Relaxed structures: P4/nmm LiOH(001) on I-42d CuBS2(101)

4 cells of LiOH(001) on 2 of CuBS2(101), with [110] along [010]; the film is strained by +3.9% and +0.4% in the plane and −1.9% along its normal. The learned potential PET-MAD placed the film on the substrate, for up to three pairs of terminations. DFT then relaxed up to 6 Å on each side of the interface, with the rest of the substrate held and the rest of the film rigid, and the same atoms of each slab alone.

The interface (20 B, 20 Cu, 40 H, 40 Li, 40 O and 40 S atoms), relaxed in r2SCAN+rVV10:
200
Lattice="4.9743 0 0 0 10.2938 0 0 0 56" pbc="T T F"
S 1.211 3.147 7.246
S 3.699 8.294 7.246
S 3.466 1.064 7.875
S 0.979 6.211 7.875
B 0.268 4.503 8.063
B 2.755 9.65 8.063
B 2.464 2.561 8.551
B 4.951 7.708 8.551
S 3.653 4.152 8.893
S 1.166 9.299 8.893
Cu 4.912 0.728 9.621
Cu 2.424 5.875 9.621
S 1.515 2.241 10.209
S 4.003 7.388 10.209
Cu 0.007 3.855 10.702
Cu 2.494 9.002 10.702
S 3.728 0.425 11.516
S 1.241 5.572 11.516
B 2.484 1.873 11.834
B 4.971 7.02 11.834
S 3.468 3.468 12.37
S 0.981 8.615 12.37
B 2.487 5.055 12.914
B 0 10.202 12.914
S 1.244 1.368 13.228
S 3.731 6.515 13.228
Cu 0 3.083 14.003
Cu 2.487 8.229 14.003
S 1.507 4.67 14.547
S 3.994 9.817 14.547
Cu 2.487 1.11 15.092
Cu 0 6.257 15.092
S 3.731 2.824 15.866
S 1.244 7.971 15.866
B 2.487 4.284 16.18
B 0 9.431 16.18
S 0.981 0.725 16.725
S 3.468 5.872 16.725
B 0 2.312 17.269
B 2.487 7.459 17.269
S 1.244 3.772 17.583
S 3.731 8.919 17.583
Cu 2.487 0.339 18.358
Cu 0 5.486 18.358
S 3.994 1.927 18.902
S 1.507 7.073 18.902
Cu 2.487 3.514 19.447
Cu 0 8.661 19.447
S 1.244 0.081 20.221
S 3.731 5.228 20.221
B 0 1.541 20.535
B 2.487 6.688 20.535
S 0.981 3.128 21.08
S 3.468 8.275 21.08
B 0 4.716 21.624
B 2.487 9.863 21.624
S 3.731 1.029 21.938
S 1.244 6.176 21.938
Cu 2.487 2.743 22.713
Cu 0 7.89 22.713
S 3.986 4.335 23.26
S 1.507 9.473 23.26
Cu 4.96 0.743 23.802
Cu 2.451 5.898 23.83
S 1.221 2.473 24.548
S 3.724 7.622 24.539
B 4.973 3.938 24.886
B 2.496 9.06 24.891
S 3.469 0.36 25.431
S 0.949 5.521 25.465
B 2.428 1.94 25.964
B 4.907 7.14 25.978
S 3.657 3.446 26.274
S 1.26 8.54 26.301
Cu 0.208 0.15 26.781
Cu 2.661 5.38 26.836
S 1.805 1.465 27.7
Cu 0.008 2.558 27.669
S 4.19 6.775 27.689
Cu 2.351 7.787 28.13
H 3.584 0.446 29.218
H 0.524 7.707 29.3
H 3.894 5.136 29.435
H 1.506 2.886 29.539
O 1.296 7.897 29.865
O 3.763 0.281 30.151
O 3.77 5.224 30.386
O 1.286 2.834 30.476
Li 2.495 9.243 30.793
Li 0.002 9.262 30.83
Li 2.498 6.59 30.871
Li 0.035 1.494 31.043
Li 2.528 1.483 31.137
Li 4.962 6.56 31.083
Li 0.052 4.042 31.246
Li 2.542 4.053 31.27
O 3.73 7.956 31.606
O 1.259 0.097 31.757
O 1.294 5.461 31.926
O 3.793 2.706 32.01
H 3.678 8.031 32.564
H 1.241 10.287 32.712
H 1.357 5.58 32.877
H 3.809 2.635 32.967
H 3.761 0.235 33.271
H 1.255 2.752 33.272
H 3.769 5.325 33.272
H 1.267 7.918 33.27
O 3.758 0.197 34.232
O 1.271 2.771 34.232
O 3.758 5.344 34.232
O 1.271 7.918 34.232
Li 0.027 1.484 35.044
Li 2.513 1.483 35.042
Li 0.026 4.057 35.042
Li 2.514 4.057 35.044
Li 0.027 6.631 35.044
Li 2.513 6.63 35.042
Li 0.026 9.204 35.042
Li 2.514 9.204 35.044
O 1.27 0.198 35.854
O 3.757 2.771 35.854
O 1.27 5.345 35.854
O 3.757 7.918 35.854
H 1.27 0.198 36.818
H 3.757 2.772 36.818
H 1.27 5.345 36.818
H 3.757 7.919 36.818
H 3.759 0.198 37.276
H 1.272 2.772 37.276
H 3.759 5.345 37.276
H 1.272 7.919 37.276
O 3.758 0.197 38.24
O 1.271 2.771 38.24
O 3.758 5.344 38.24
O 1.271 7.918 38.24
Li 0.027 1.484 39.052
Li 2.513 1.483 39.05
Li 0.026 4.057 39.05
Li 2.514 4.057 39.052
Li 0.027 6.631 39.052
Li 2.513 6.63 39.05
Li 0.026 9.204 39.05
Li 2.514 9.204 39.052
O 1.27 0.198 39.862
O 3.757 2.771 39.862
O 1.27 5.345 39.862
O 3.757 7.918 39.862
H 1.27 0.198 40.825
H 3.757 2.772 40.825
H 1.27 5.345 40.825
H 3.757 7.919 40.825
H 3.759 0.198 41.284
H 1.272 2.772 41.284
H 3.759 5.345 41.284
H 1.272 7.919 41.284
O 3.758 0.197 42.248
O 1.271 2.771 42.248
O 3.758 5.344 42.248
O 1.271 7.918 42.248
Li 0.027 1.484 43.06
Li 2.513 1.483 43.058
Li 0.026 4.057 43.058
Li 2.514 4.057 43.06
Li 0.027 6.631 43.06
Li 2.513 6.63 43.058
Li 0.026 9.204 43.058
Li 2.514 9.204 43.06
O 1.27 0.198 43.869
O 3.757 2.771 43.869
O 1.27 5.345 43.869
O 3.757 7.918 43.869
H 1.261 0.195 44.829
H 3.748 2.769 44.829
H 1.261 5.342 44.829
H 3.748 7.916 44.829
H 3.752 0.188 45.271
H 1.265 2.762 45.271
H 3.752 5.335 45.271
H 1.265 7.909 45.271
O 3.763 0.193 46.231
O 1.276 2.767 46.231
O 3.763 5.34 46.231
O 1.276 7.914 46.231
Li 0.03 1.481 47.042
Li 2.516 1.48 47.041
Li 0.029 4.053 47.041
Li 2.517 4.054 47.042
Li 0.03 6.628 47.042
Li 2.516 6.627 47.041
Li 0.029 9.2 47.041
Li 2.517 9.201 47.042
O 1.275 0.193 47.852
O 3.762 2.767 47.852
O 1.275 5.34 47.852
O 3.762 7.914 47.852
H 1.273 0.188 48.809
H 3.76 2.761 48.809
H 1.273 5.335 48.809
H 3.76 7.908 48.809

The strained slab of P4/nmm LiOH(001) alone (40 H, 40 Li and 40 O atoms), relaxed in r2SCAN+rVV10:
120
Lattice="4.9743 0 0 0 10.2938 0 0 0 33.6" pbc="T T F"
H 3.765 0.18 7.043
H 1.271 2.754 7.041
H 3.757 5.331 7.041
H 1.27 7.904 7.043
O 3.759 0.185 8.001
O 1.27 2.758 7.998
O 3.759 5.332 7.999
O 1.272 7.906 8
Li 0.028 1.473 8.812
Li 2.515 1.473 8.809
Li 0.027 4.047 8.808
Li 2.514 4.046 8.809
Li 0.027 6.62 8.811
Li 2.514 6.619 8.809
Li 0.028 9.194 8.811
Li 2.515 9.193 8.811
O 1.275 0.187 9.621
O 3.761 2.76 9.62
O 1.272 5.332 9.62
O 3.761 7.905 9.621
H 1.263 0.179 10.582
H 3.737 2.757 10.581
H 1.261 5.324 10.58
H 3.745 7.901 10.581
H 3.751 0.203 11.022
H 1.254 2.773 11.022
H 3.751 5.349 11.022
H 1.261 7.92 11.022
O 3.76 0.203 11.982
O 1.272 2.776 11.982
O 3.76 5.349 11.982
O 1.272 7.923 11.982
Li 0.028 1.489 12.794
Li 2.515 1.489 12.792
Li 0.028 4.062 12.792
Li 2.515 4.063 12.794
Li 0.028 6.636 12.794
Li 2.515 6.635 12.792
Li 0.028 9.209 12.792
Li 2.515 9.21 12.794
O 1.272 0.203 13.603
O 3.759 2.776 13.603
O 1.272 5.35 13.603
O 3.759 7.923 13.603
H 1.271 0.204 14.567
H 3.759 2.777 14.567
H 1.271 5.35 14.567
H 3.759 7.924 14.567
H 3.761 0.204 15.026
H 1.274 2.777 15.026
H 3.761 5.35 15.026
H 1.274 7.924 15.026
O 3.76 0.203 15.99
O 1.272 2.776 15.99
O 3.76 5.349 15.99
O 1.272 7.923 15.99
Li 0.028 1.489 16.802
Li 2.515 1.489 16.8
Li 0.028 4.062 16.8
Li 2.515 4.063 16.802
Li 0.028 6.636 16.802
Li 2.515 6.635 16.8
Li 0.028 9.209 16.8
Li 2.515 9.21 16.802
O 1.272 0.203 17.611
O 3.759 2.776 17.611
O 1.272 5.35 17.611
O 3.759 7.923 17.611
H 1.271 0.204 18.575
H 3.759 2.777 18.575
H 1.271 5.35 18.575
H 3.759 7.924 18.575
H 3.761 0.204 19.033
H 1.274 2.777 19.033
H 3.761 5.35 19.033
H 1.274 7.924 19.033
O 3.76 0.203 19.997
O 1.272 2.776 19.997
O 3.76 5.349 19.997
O 1.272 7.923 19.997
Li 0.028 1.489 20.81
Li 2.515 1.489 20.808
Li 0.028 4.062 20.808
Li 2.515 4.063 20.81
Li 0.028 6.636 20.81
Li 2.515 6.635 20.808
Li 0.028 9.209 20.808
Li 2.515 9.21 20.81
O 1.272 0.203 21.619
O 3.759 2.776 21.619
O 1.272 5.35 21.619
O 3.759 7.923 21.619
H 1.263 0.201 22.579
H 3.75 2.774 22.579
H 1.263 5.347 22.579
H 3.75 7.921 22.579
H 3.753 0.194 23.02
H 1.266 2.767 23.02
H 3.753 5.34 23.02
H 1.266 7.914 23.02
O 3.765 0.199 23.98
O 1.277 2.772 23.98
O 3.765 5.346 23.98
O 1.277 7.919 23.98
Li 0.032 1.486 24.791
Li 2.518 1.485 24.791
Li 0.031 4.059 24.791
Li 2.519 4.059 24.791
Li 0.032 6.633 24.791
Li 2.518 6.632 24.791
Li 0.031 9.205 24.791
Li 2.519 9.206 24.791
O 1.276 0.199 25.602
O 3.764 2.772 25.602
O 1.276 5.346 25.602
O 3.764 7.919 25.602
H 1.274 0.193 26.559
H 3.761 2.767 26.559
H 1.274 5.34 26.559
H 3.761 7.913 26.559

The interface (20 B, 20 Cu, 40 H, 40 Li, 40 O and 40 S atoms), relaxed in r2SCAN+rVV10:
200
Lattice="4.9743 0 0 0 10.2938 0 0 0 56" pbc="T T F"
S 4.327 5.088 7.055
S 1.839 10.235 7.055
Cu 2.574 3.954 7.206
Cu 0.087 9.101 7.206
Cu 0.241 1.209 8.027
Cu 2.728 6.356 8.027
S 1.191 3.138 8.576
S 3.678 8.284 8.576
B 4.929 4.648 8.821
B 2.442 9.795 8.821
S 3.47 1.075 9.392
S 0.982 6.222 9.392
B 2.497 2.661 9.953
B 0.01 7.808 9.953
S 3.721 4.126 10.264
S 1.234 9.273 10.264
Cu 4.962 0.695 11.035
Cu 2.475 5.842 11.035
S 1.515 2.265 11.579
S 4.002 7.412 11.579
Cu 0 3.853 12.123
Cu 2.487 9 12.123
S 3.731 0.42 12.897
S 1.244 5.567 12.897
B 2.487 1.881 13.212
B 0 7.027 13.212
S 3.468 3.468 13.756
S 0.981 8.615 13.756
B 2.487 5.055 14.3
B 0 10.202 14.3
S 1.244 1.368 14.614
S 3.731 6.515 14.614
Cu 0 3.083 15.389
Cu 2.487 8.229 15.389
S 1.507 4.67 15.933
S 3.994 9.817 15.933
Cu 2.487 1.11 16.478
Cu 0 6.257 16.478
S 3.731 2.824 17.252
S 1.244 7.971 17.252
B 2.487 4.284 17.567
B 0 9.431 17.567
S 0.981 0.725 18.111
S 3.468 5.872 18.111
B 0 2.312 18.655
B 2.487 7.459 18.655
S 1.244 3.772 18.97
S 3.731 8.919 18.97
Cu 2.487 0.339 19.744
Cu 0 5.486 19.744
S 3.994 1.927 20.288
S 1.507 7.073 20.288
Cu 2.487 3.514 20.833
Cu 0 8.661 20.833
S 1.244 0.081 21.607
S 3.731 5.228 21.607
B 0 1.541 21.922
B 2.487 6.688 21.922
S 0.981 3.128 22.466
S 3.468 8.275 22.466
B 4.963 4.72 23.006
B 2.476 9.868 23.006
S 3.726 1.022 23.329
S 1.237 6.169 23.329
Cu 2.473 2.728 24.14
Cu 4.958 7.874 24.147
S 3.989 4.344 24.624
S 1.499 9.493 24.62
Cu 4.905 0.715 25.229
Cu 2.417 5.858 25.226
S 1.158 2.436 25.928
S 3.635 7.581 25.927
B 4.946 4.018 26.274
B 2.451 9.167 26.274
B 0.255 7.229 26.736
B 2.743 2.079 26.757
S 0.966 5.519 26.949
S 3.454 0.369 26.951
S 3.703 3.417 27.575
S 1.192 8.576 27.562
H 4.889 1.961 29.448
H 2.405 4.597 29.477
H 4.94 6.985 29.484
H 2.591 9.644 29.486
O 4.951 1.923 30.405
O 2.428 4.522 30.433
O 4.926 7.062 30.439
O 2.497 9.658 30.439
Li 1.232 0.645 31.189
Li 1.198 3.217 31.219
Li 3.688 3.218 31.207
Li 1.228 8.366 31.196
Li 3.723 0.647 31.251
Li 1.195 5.788 31.274
Li 3.677 5.787 31.26
Li 3.714 8.364 31.259
O 2.455 1.938 32.03
O 0.003 9.651 32.038
O 4.922 4.491 32.053
O 2.449 7.085 32.059
H 2.433 1.936 32.991
H 4.909 4.462 33.013
H 2.414 7.101 33.02
H 0.053 9.648 32.998
H 4.941 1.873 33.503
H 2.461 4.443 33.503
H 4.931 7.021 33.503
H 2.481 9.596 33.503
O 4.952 1.877 34.464
O 2.465 4.45 34.464
O 4.952 7.023 34.464
O 2.465 9.597 34.464
Li 1.22 0.589 35.274
Li 3.708 0.59 35.276
Li 1.22 3.163 35.276
Li 3.707 3.163 35.274
Li 1.22 5.736 35.274
Li 3.708 5.737 35.276
Li 1.22 8.31 35.276
Li 3.707 8.309 35.274
O 2.464 1.877 36.085
O 4.951 4.45 36.085
O 2.464 7.024 36.085
O 4.951 9.597 36.085
H 2.463 1.878 37.049
H 4.95 4.451 37.049
H 2.463 7.024 37.049
H 4.95 9.598 37.049
H 4.953 1.878 37.508
H 2.466 4.451 37.508
H 4.953 7.024 37.508
H 2.466 9.598 37.508
O 4.952 1.877 38.471
O 2.465 4.45 38.471
O 4.952 7.023 38.471
O 2.465 9.597 38.471
Li 1.22 0.589 39.282
Li 3.708 0.59 39.284
Li 1.22 3.163 39.284
Li 3.707 3.163 39.282
Li 1.22 5.736 39.282
Li 3.708 5.737 39.284
Li 1.22 8.31 39.284
Li 3.707 8.309 39.282
O 2.464 1.877 40.093
O 4.951 4.45 40.093
O 2.464 7.024 40.093
O 4.951 9.597 40.093
H 2.463 1.878 41.057
H 4.95 4.451 41.057
H 2.463 7.024 41.057
H 4.95 9.598 41.057
H 4.953 1.878 41.515
H 2.466 4.451 41.515
H 4.953 7.024 41.515
H 2.466 9.598 41.515
O 4.952 1.877 42.479
O 2.465 4.45 42.479
O 4.952 7.023 42.479
O 2.465 9.597 42.479
Li 1.22 0.589 43.289
Li 3.708 0.59 43.291
Li 1.22 3.163 43.291
Li 3.707 3.163 43.289
Li 1.22 5.736 43.289
Li 3.708 5.737 43.291
Li 1.22 8.31 43.291
Li 3.707 8.309 43.289
O 2.464 1.877 44.101
O 4.951 4.45 44.101
O 2.464 7.024 44.101
O 4.951 9.597 44.101
H 2.455 1.874 45.061
H 4.942 4.448 45.061
H 2.455 7.021 45.061
H 4.942 9.595 45.061
H 4.946 1.868 45.502
H 2.458 4.441 45.502
H 4.946 7.014 45.502
H 2.458 9.588 45.502
O 4.957 1.873 46.462
O 2.469 4.446 46.462
O 4.957 7.02 46.462
O 2.469 9.593 46.462
Li 1.223 0.586 47.272
Li 3.711 0.586 47.273
Li 1.224 3.16 47.273
Li 3.71 3.159 47.272
Li 1.223 5.732 47.272
Li 3.711 5.733 47.273
Li 1.224 8.307 47.273
Li 3.71 8.306 47.272
O 2.468 1.873 48.083
O 4.956 4.446 48.083
O 2.468 7.02 48.083
O 4.956 9.593 48.083
H 2.466 1.867 49.041
H 4.954 4.441 49.041
H 2.466 7.014 49.041
H 4.954 9.587 49.041
